Relaxed point defects in Mn8Sb15AsO33 (Pm)

Each is one defect in a periodic cell, named by the atoms that it adds and removes. Nearby atoms may have rearranged, and its site needn't be the most stable one. Unless it was free, the lattice is the bulk crystal's, which may come from another functional.

One O vacancy (As2Mn16O65Sb30), relaxed in r2SCAN+U:
113
Lattice="-8.897 0 8.6431 -17.7846 0 -0.0211 -17.7799 -11.9679 -8.6749" pbc="T T T"
O -25.777 -11.966 -7.437
O -28.295 -10.469 -7.156
O -19.363 -10.47 -7.09
O -32.706 -10.469 -5.947
O -23.812 -10.471 -5.928
Sb -25.15 -8.974 -5.919
Sb -16.262 -8.972 -5.887
Sb -28.298 -11.938 -5.795
O -21.332 -11.957 -5.598
O -29.844 -8.959 -5.231
O -20.944 -8.954 -5.174
Mn -31.115 -10.462 -4.38
Mn -22.272 -7.464 -4.371
Mn -13.332 -7.461 -4.351
Mn -22.23 -10.472 -4.343
O -32.382 -8.967 -3.51
O -23.486 -8.971 -3.474
O -23.228 -5.984 -3.219
O -31.999 -11.958 -3.11
O -14.265 -5.984 -3.137
Sb -25.135 -5.984 -2.977
Sb -16.18 -5.984 -2.98
Sb -25.036 -11.948 -2.94
O -20.65 -10.452 -2.755
O -29.532 -10.445 -2.798
Sb -19.294 -8.985 -2.82
Sb -28.186 -8.949 -2.825
O -29.474 -7.378 -2.793
O -20.596 -7.364 -2.778
O -20.596 -4.604 -2.778
O -11.689 -4.59 -2.772
As -20.368 -5.984 -1.702
O -33.993 -10.47 -1.636
O -25.066 -10.47 -1.585
Sb -32.66 -8.963 -1.591
O -25.147 -7.479 -1.632
O -16.233 -7.48 -1.632
As -29.366 -5.984 -1.594
O -25.147 -4.488 -1.632
O -16.233 -4.488 -1.632
Sb -14.875 -3.005 -1.57
Sb -29.512 -11.944 -1.455
Sb -23.761 -8.932 -1.549
Sb -5.976 -3.036 -1.528
O -18.703 -5.984 -1.355
O -27.583 -11.963 -1.291
O -27.641 -5.984 -1.344
O -36.816 -8.957 -0.932
O -27.946 -8.98 -0.905
O -19.031 -3.01 -0.911
O -10.162 -2.988 -0.884
O -21.404 -5.984 -0.45
Mn -35.577 -10.485 -0.053
Mn -26.675 -10.471 -0.034
Mn -26.71 -7.477 -0.03
Mn -17.777 -7.488 -0.013
Mn -26.71 -4.491 -0.03
Mn -17.777 -4.479 -0.013
Mn -17.792 -1.483 -0.032
Mn -8.89 -1.497 -0.013
O -34.294 -8.994 0.801
O -25.418 -8.966 0.832
O -16.509 -2.974 0.822
O -7.634 -3.002 0.853
O -16.842 -5.984 1.148
O -25.835 -5.984 1.215
O -16.889 -0.002 1.228
Sb -14.913 -5.984 1.348
Sb -23.885 -5.984 1.356
Sb -14.959 0.001 1.394
Sb -6.067 -0.001 1.405
Sb -29.609 -8.981 1.535
Sb -38.487 -8.914 1.48
O -28.273 -7.489 1.54
O -28.273 -4.479 1.54
Sb -20.702 -3.054 1.501
O -19.407 -1.499 1.508
O -19.278 -7.509 1.6
O -19.278 -4.458 1.6
Sb -11.824 -2.987 1.556
O -10.475 -1.498 1.574
O -32.701 -7.486 2.662
O -23.836 -7.471 2.723
O -23.836 -4.496 2.723
O -14.917 -4.482 2.683
Sb -16.262 -2.993 2.745
O -23.818 -1.498 2.717
O -14.924 -1.496 2.736
Sb -25.16 -2.996 2.756
Sb -28.305 -5.984 2.866
Sb -19.378 -5.984 2.906
Sb -19.41 -0.03 2.87
O -30.237 -5.984 3.027
O -21.306 -5.984 3.042
O -12.445 -0.01 3.066
O -20.956 -3.009 3.433
O -12.056 -3.014 3.49
Mn -31.169 -4.504 4.272
Mn -22.229 -4.507 4.292
Mn -22.228 -1.506 4.284
Mn -13.342 -1.496 4.321
O -23.494 -3 5.154
O -14.598 -2.996 5.19
O -23.111 -0.01 5.554
Sb -16.148 -0.019 5.724
Sb -28.191 -2.982 5.823
Sb -19.298 -3.019 5.839
O -20.644 -1.523 5.867
O -11.762 -1.516 5.909
O -25.105 -1.498 7.028
O -16.179 -1.497 7.08
Sb -20.624 -0.024 7.209
O -18.696 -0.005 7.373
